Relaxed structures: P63/mmc Dy(10-11) on P63/mmc Zr2N2S(10-10)

2 cells of Dy(10-11) on 1 of Zr2N2S(10-10), with [1-210] along [1-210]; the film is strained by +0.5% and −0.2% in the plane and −0.1% along its normal. The learned potential PET-MAD placed the film on the substrate, for up to three pairs of terminations. DFT then relaxed up to 6 Å on each side of the interface, with the rest of the substrate held and the rest of the film rigid, and the same atoms of each slab alone.

The interface (20 Dy, 32 N, 16 S and 32 Zr atoms), relaxed in r2SCAN+rVV10:
100
Lattice="3.6117 0 0 0 12.8419 0 0 0 51.2" pbc="T T F"
S 3.605 9.639 6.593
N 1.802 0.611 7.622
N 1.799 5.816 7.621
Zr 1.798 7.857 7.79
Zr 1.8 11.411 7.793
Zr 3.608 1.126 8.625
Zr 3.605 5.301 8.624
N 3.604 7.425 8.803
N 3.606 11.843 8.805
S 1.804 3.212 9.461
S 1.802 9.633 9.862
N 3.611 0.869 10.773
N 0 5.555 10.771
Zr 3.61 7.748 10.868
Zr 3.61 11.521 10.869
Zr 1.805 1.321 11.816
Zr 1.805 5.104 11.813
N 1.804 7.272 11.869
N 1.804 11.992 11.87
S 0 3.211 12.886
S 0 9.631 12.886
N 1.806 0.871 13.929
N 1.806 5.55 13.929
Zr 1.806 7.737 13.929
Zr 1.806 11.526 13.929
Zr 0 1.316 14.972
Zr 0 5.105 14.972
N 0 7.292 14.972
N 0 11.971 14.972
S 1.806 3.211 16.014
S 1.806 9.631 16.014
N 0 0.871 17.057
N 0 5.55 17.057
Zr 0 7.737 17.057
Zr 0 11.526 17.057
Zr 1.806 1.316 18.099
Zr 1.806 5.105 18.099
N 1.806 7.292 18.099
N 1.806 11.971 18.099
S 0 3.211 19.142
S 0 9.631 19.142
N 1.806 0.871 20.185
N 1.806 5.55 20.185
Zr 1.806 7.737 20.185
Zr 1.806 11.526 20.185
Zr 0 1.316 21.227
Zr 0 5.105 21.227
N 0 7.292 21.227
N 0 11.971 21.227
S 1.806 3.211 22.27
S 1.806 9.631 22.27
N 0 0.871 23.312
N 0 5.55 23.312
Zr 0 7.737 23.312
Zr 0 11.526 23.312
Zr 1.806 1.316 24.355
Zr 1.806 5.105 24.355
N 1.806 7.292 24.355
N 1.806 11.971 24.355
S 0 3.211 25.398
S 0 9.631 25.398
N 1.806 0.865 26.435
N 1.805 5.553 26.432
Zr 1.806 7.738 26.44
Zr 1.806 11.525 26.445
Zr 0 1.307 27.463
Zr 3.611 5.107 27.455
N 0 7.299 27.481
N 0 11.962 27.493
S 1.805 3.206 28.507
S 1.805 9.632 28.629
N 3.611 5.556 29.541
N 3.611 0.858 29.557
Zr 3.611 7.69 29.571
Zr 3.611 11.565 29.589
Zr 1.805 1.302 30.523
Zr 1.805 5.112 30.519
N 1.805 7.292 30.677
N 1.805 11.961 30.705
S 3.611 3.243 31.627
Dy 1.802 7.805 32.821
Dy 1.805 11.462 32.875
Dy 0.001 1.497 33.638
Dy 3.608 4.906 33.789
Dy 3.61 9.557 35.579
Dy 1.802 3.061 36.107
Dy 1.802 6.605 36.309
Dy 3.605 12.805 36.391
Dy 3.607 4.547 38.605
Dy 1.801 10.968 38.605
Dy 1.801 1.595 39.06
Dy 3.607 8.016 39.06
Dy 1.804 6.087 41.404
Dy 3.61 12.508 41.404
Dy 3.608 3.122 41.885
Dy 1.803 9.543 41.885
Dy 1.805 1.155 44.054
Dy 3.611 7.576 44.054
Dy 1.803 4.612 44.502
Dy 3.609 11.033 44.502

The slab of P63/mmc Zr2N2S(10-10) alone (32 N, 16 S and 32 Zr atoms), relaxed in r2SCAN+rVV10:
80
Lattice="3.6117 0 0 0 12.8419 0 0 0 38.4" pbc="T T F"
S 3.605 9.639 6.656
N 1.802 0.611 7.684
N 1.799 5.816 7.683
Zr 1.798 7.857 7.852
Zr 1.8 11.411 7.855
Zr 3.608 1.126 8.687
Zr 3.605 5.301 8.686
N 3.604 7.425 8.865
N 3.606 11.843 8.867
S 1.804 3.212 9.523
S 1.802 9.633 9.924
N 3.611 0.869 10.835
N 0 5.555 10.833
Zr 3.61 7.748 10.93
Zr 3.61 11.521 10.931
Zr 1.805 1.321 11.878
Zr 1.805 5.104 11.876
N 1.804 7.272 11.931
N 1.804 11.992 11.932
S 0 3.211 12.948
S 0 9.631 12.948
N 1.806 0.871 13.991
N 1.806 5.55 13.991
Zr 1.806 7.737 13.991
Zr 1.806 11.526 13.991
Zr 0 1.316 15.034
Zr 0 5.105 15.034
N 0 7.292 15.034
N 0 11.971 15.034
S 1.806 3.211 16.076
S 1.806 9.631 16.076
N 0 0.871 17.119
N 0 5.55 17.119
Zr 0 7.737 17.119
Zr 0 11.526 17.119
Zr 1.806 1.316 18.162
Zr 1.806 5.105 18.162
N 1.806 7.292 18.162
N 1.806 11.971 18.162
S 0 3.211 19.204
S 0 9.631 19.204
N 1.806 0.871 20.247
N 1.806 5.55 20.247
Zr 1.806 7.737 20.247
Zr 1.806 11.526 20.247
Zr 0 1.316 21.289
Zr 0 5.105 21.289
N 0 7.292 21.289
N 0 11.971 21.289
S 1.806 3.211 22.332
S 1.806 9.631 22.332
N 0 0.871 23.375
N 0 5.55 23.375
Zr 0 7.737 23.375
Zr 0 11.526 23.375
Zr 1.806 1.316 24.417
Zr 1.806 5.105 24.417
N 1.806 7.292 24.417
N 1.806 11.971 24.417
S 0 3.211 25.46
S 0 9.631 25.46
N 1.806 0.854 26.479
N 1.806 5.566 26.479
Zr 1.806 7.739 26.535
Zr 1.806 11.523 26.535
Zr 0.001 1.327 27.479
Zr 0 5.093 27.479
N 0 7.287 27.576
N 0 11.975 27.575
S 1.806 3.21 28.474
S 1.807 9.631 28.856
N 0.001 1.004 29.546
N 0.001 5.416 29.545
Zr 0.001 7.543 29.719
Zr 0.001 11.718 29.718
Zr 1.807 1.429 30.566
Zr 1.806 4.99 30.566
N 1.807 7.035 30.719
N 1.806 12.227 30.718
S 0 3.209 31.769

The strained slab of P63/mmc Dy(10-11) alone (20 Dy atoms), relaxed in r2SCAN+rVV10:
20
Lattice="3.6117 0 0 0 12.8419 0 0 0 25.6" pbc="T T F"
Dy 3.606 1.414 7.278
Dy 1.799 7.835 7.279
Dy 3.603 4.931 7.654
Dy 1.798 11.352 7.653
Dy 1.798 2.993 9.829
Dy 3.604 9.414 9.829
Dy 3.603 -0.001 10.297
Dy 1.797 6.421 10.297
Dy 3.604 4.508 12.569
Dy 1.798 10.928 12.569
Dy 1.798 1.555 13.024
Dy 3.604 7.976 13.024
Dy 1.802 6.047 15.368
Dy 3.608 12.468 15.368
Dy 3.606 3.082 15.85
Dy 1.8 9.503 15.85
Dy 1.803 1.115 18.019
Dy 3.609 7.536 18.019
Dy 1.8 4.572 18.467
Dy 3.606 10.993 18.467
